Relaxed structures from a DFT study of gaseous AsH(NMe2); name: (dimethylamido)hydridoarsenic

They can include metastable forms and fragments. An ion may have rearranged or come apart. Learned potentials proposed many of the starting structures.

The neutral form of AsH(NMe2) (1 As, 2 C, 7 H and 1 N atoms, doublet), relaxed in ωB97X-D3(BJ):
11
pbc="F F F"
As -1.666 0.172 1.338
H -2.051 1.525 0.756
C 0.509 -1.27 0.315
N -0.341 -0.114 0.124
C 0.223 0.907 -0.73
H 1.466 -1 0.785
H 0.011 -2.003 0.952
H 0.726 -1.746 -0.648
H -0.507 1.695 -0.91
H 0.507 0.473 -1.695
H 1.122 1.361 -0.286

The cation of AsH(NMe2) (1 As, 2 C, 7 H and 1 N atoms, charge +1, singlet), relaxed in ωB97X-D3(BJ):
11
pbc="F F F"
As -1.58 -0.458 1.3
H -2.231 0.9 1.095
C 0.768 -1.191 0.045
N -0.25 -0.147 0.242
C 0.001 1.083 -0.519
H 1.74 -0.8 0.352
H 0.526 -2.076 0.633
H 0.805 -1.453 -1.014
H -0.782 1.815 -0.334
H 0.035 0.836 -1.582
H 0.969 1.489 -0.218

The anion of AsH(NMe2) (1 As, 2 C, 7 H and 1 N atoms, charge -1, singlet), relaxed in ωB97X-D3(BJ):
11
pbc="F F F"
As -1.505 1.37 0.769
H -0.261 2.29 0.599
C -0.202 -0.149 -1.237
N -0.616 -0.207 0.145
C 0.486 -0.638 0.972
H 0.161 -1.134 -1.58
H -1.044 0.153 -1.861
H 0.616 0.582 -1.406
H 0.163 -0.702 2.012
H 1.347 0.063 0.934
H 0.855 -1.628 0.651
